Relaxed structures from a DFT study of a vacancy of Ge in SiGe (F-43m); an ordered alloy

They can include metastable forms, forms that only their symmetry keeps from distorting, and reference structures, such as a clean host or a free molecule. Many lattices were held, and may come from another functional. Learned potentials proposed many of the starting structures, and made any amorphous part.

A supercell with the defect (107 Ge and 108 Si atoms, charge -2, net moment 2 μB), relaxed in HSE06:
215
Lattice="-0.0001 0 -16.6403 16.6402 0 0.0001 0 -16.6402 0" pbc="T T T"
Ge 13.829 -13.942 -16.61
Ge 11.092 -11.126 -16.639
Ge 16.625 -11.108 -16.637
Ge 8.355 -2.697 -16.627
Si 9.833 -1.075 -15.566
Si 12.352 -15.548 -15.533
Si 1.385 -15.255 -15.256
Si 4.156 -12.474 -15.253
Si 9.707 -12.535 -15.266
Si 15.231 -12.512 -15.264
Si 1.375 -9.706 -15.257
Si 6.948 -9.717 -15.255
Si 12.472 -9.719 -15.259
Si 4.174 -6.93 -15.258
Si 9.714 -6.921 -15.26
Si 15.239 -6.923 -15.256
Si 1.388 -4.163 -15.253
Si 6.96 -4.123 -15.27
Si 12.476 -4.106 -15.266
Si 4.161 -1.383 -15.257
Si 6.925 -15.235 -15.248
Si 15.256 -1.395 -15.245
Ge 11.142 -13.995 -13.996
Ge 11.043 -2.628 -14.012
Ge 13.839 -16.61 -13.931
Ge 5.534 -13.862 -13.864
Ge 16.638 -13.867 -13.868
Ge 2.769 -11.086 -13.867
Ge 8.338 -11.117 -13.879
Ge 13.861 -11.111 -13.875
Ge 5.561 -8.32 -13.871
Ge 11.093 -8.319 -13.873
Ge 16.627 -8.316 -13.871
Ge 2.779 -5.55 -13.87
Ge 8.329 -5.522 -13.878
Ge 13.848 -5.522 -13.88
Ge 0.007 -2.773 -13.867
Ge 5.553 -2.769 -13.872
Ge 2.773 0.001 -13.867
Ge 8.355 -0.014 -13.944
Si 9.73 -4.088 -12.553
Si 4.157 -15.252 -12.475
Si 9.712 -15.259 -12.529
Si 15.239 -15.262 -12.505
Si 1.385 -12.479 -12.48
Si 6.937 -12.483 -12.483
Si 12.462 -12.542 -12.544
Si 4.166 -9.703 -12.483
Si 9.71 -9.716 -12.488
Si 15.242 -9.713 -12.486
Si 1.383 -6.933 -12.484
Si 6.948 -6.923 -12.489
Si 12.477 -6.922 -12.489
Si 4.165 -4.157 -12.483
Si 15.248 -4.155 -12.485
Si 1.388 -1.387 -12.477
Si 6.96 -1.37 -12.518
Si 12.476 -1.374 -12.535
Ge 16.628 -16.638 -11.104
Ge 2.768 -13.867 -11.087
Ge 8.337 -13.876 -11.114
Ge 13.861 -13.873 -11.112
Ge 5.552 -11.094 -11.095
Ge 11.101 -11.125 -11.125
Ge 16.634 -11.094 -11.093
Ge 2.773 -8.319 -11.096
Ge 8.328 -8.319 -11.1
Ge 13.86 -8.318 -11.098
Ge 5.554 -5.544 -11.096
Ge 11.086 -5.51 -11.13
Ge 16.635 -5.544 -11.097
Ge 2.779 -2.771 -11.091
Ge 8.329 -2.762 -11.118
Ge 13.848 -2.76 -11.118
Ge 5.565 -0.001 -11.11
Ge 11.094 0.001 -11.124
Si 1.376 -15.256 -9.704
Si 6.948 -15.254 -9.716
Si 12.473 -15.258 -9.719
Si 4.165 -12.482 -9.704
Si 9.711 -12.487 -9.715
Si 15.242 -12.486 -9.712
Si 1.386 -9.708 -9.708
Si 6.94 -9.706 -9.707
Si 12.476 -9.719 -9.719
Si 4.162 -6.931 -9.709
Si 9.713 -6.919 -9.722
Si 15.25 -6.933 -9.708
Si 1.383 -4.157 -9.707
Si 6.948 -4.152 -9.718
Si 12.477 -4.152 -9.718
Si 4.174 -1.382 -9.711
Si 9.714 -1.38 -9.72
Si 15.239 -1.385 -9.717
Ge 5.56 -13.87 -8.321
Ge 11.093 -13.873 -8.319
Ge 16.625 -13.871 -8.314
Ge 2.773 -11.095 -8.319
Ge 8.328 -11.098 -8.32
Ge 13.859 -11.098 -8.317
Ge 5.548 -8.32 -8.32
Ge 11.093 -8.32 -8.32
Ge 16.638 -8.32 -8.32
Ge 2.773 -5.545 -8.321
Ge 8.328 -5.54 -8.321
Ge 13.86 -5.542 -8.322
Ge 5.561 -2.769 -8.32
Ge 11.093 -2.768 -8.321
Ge 16.627 -2.77 -8.324
Ge 2.776 0 -8.321
Ge 8.33 0 -8.319
Ge 13.855 0 -8.32
Si 4.171 -15.256 -6.932
Si 9.714 -15.259 -6.919
Si 15.237 -15.256 -6.92
Si 1.382 -12.483 -6.934
Si 6.947 -12.487 -6.925
Si 12.477 -12.49 -6.92
Si 4.162 -9.709 -6.931
Si 9.713 -9.723 -6.918
Si 15.249 -9.707 -6.933
Si 1.386 -6.932 -6.933
Si 6.939 -6.934 -6.935
Si 12.476 -6.922 -6.921
Si 4.166 -4.158 -6.938
Si 9.71 -4.152 -6.924
Si 15.242 -4.155 -6.928
Si 1.375 -1.384 -6.934
Si 6.948 -1.385 -6.924
Si 12.472 -1.382 -6.921
Ge 2.778 -13.869 -5.551
Ge 2.769 -2.773 -5.554
Ge 5.561 -16.638 -5.535
Ge 8.328 -13.876 -5.524
Ge 13.846 -13.882 -5.518
Ge 5.554 -11.096 -5.545
Ge 11.084 -11.133 -5.508
Ge 16.635 -11.096 -5.544
Ge 2.773 -8.321 -5.545
Ge 8.328 -8.32 -5.542
Ge 13.859 -8.324 -5.542
Ge 5.552 -5.546 -5.546
Ge 11.101 -5.516 -5.516
Ge 16.634 -5.547 -5.546
Ge 8.338 -2.761 -5.523
Ge 13.861 -2.766 -5.529
Ge 11.092 -0.002 -5.514
Ge 16.625 -0.003 -5.532
Si 1.388 -15.253 -4.164
Si 4.163 -12.482 -4.158
Si 15.248 -12.486 -4.155
Si 1.382 -9.707 -4.157
Si 6.947 -9.716 -4.154
Si 12.477 -9.72 -4.151
Si 4.165 -6.936 -4.158
Si 9.711 -6.926 -4.154
Si 15.242 -6.928 -4.155
Si 1.385 -4.16 -4.161
Si 6.937 -4.157 -4.158
Si 4.156 -1.388 -4.167
Si 6.954 -15.265 -4.13
Si 12.471 -15.266 -4.1
Si 9.729 -12.556 -4.084
Si 12.462 -4.097 -4.098
Si 9.708 -1.375 -4.105
Si 15.231 -1.377 -4.128
Ge 0.007 -13.867 -2.773
Ge 5.551 -13.869 -2.772
Ge 2.778 -11.09 -2.772
Ge 8.328 -11.116 -2.765
Ge 13.846 -11.122 -2.758
Ge 5.56 -8.32 -2.77
Ge 11.093 -8.322 -2.767
Ge 16.626 -8.326 -2.769
Ge 2.768 -5.554 -2.773
Ge 8.337 -5.527 -2.765
Ge 13.861 -5.529 -2.767
Ge 5.534 -2.776 -2.778
Ge 16.638 -2.773 -2.773
Ge 2.773 0 -2.774
Ge 8.357 -16.606 -2.699
Ge 13.829 -0.031 -2.699
Ge 11.034 -14.021 -2.619
Ge 11.143 -2.644 -2.645
Si 4.162 -15.255 -1.385
Si 15.256 -15.247 -1.394
Si 1.388 -12.477 -1.387
Si 6.954 -12.51 -1.375
Si 12.471 -12.54 -1.374
Si 4.172 -9.708 -1.384
Si 9.714 -9.721 -1.381
Si 15.237 -9.72 -1.384
Si 1.376 -6.936 -1.384
Si 6.948 -6.925 -1.386
Si 12.473 -6.921 -1.382
Si 4.157 -4.165 -1.389
Si 9.711 -4.111 -1.382
Si 15.239 -4.135 -1.378
Si 1.385 -1.385 -1.385
Si 6.925 -1.392 -1.405
Si 9.84 -15.585 -1.055
Si 12.352 -1.107 -1.092
Ge 2.773 -13.866 0
Ge 8.356 -13.941 -0.034
Ge 5.561 -11.105 -0.002
Ge 2.776 -8.32 0
Ge 8.33 -8.321 0
Ge 13.855 -8.32 0
Ge 5.565 -5.531 0.001
Ge 11.094 -5.516 -0.001
Ge 16.629 -5.537 -0.002
Ge 2.773 -2.774 -0.001
Ge 13.84 -2.71 -0.03
Ge 5.553 0.001 -0.001
Ge 16.634 -0.001 0.001
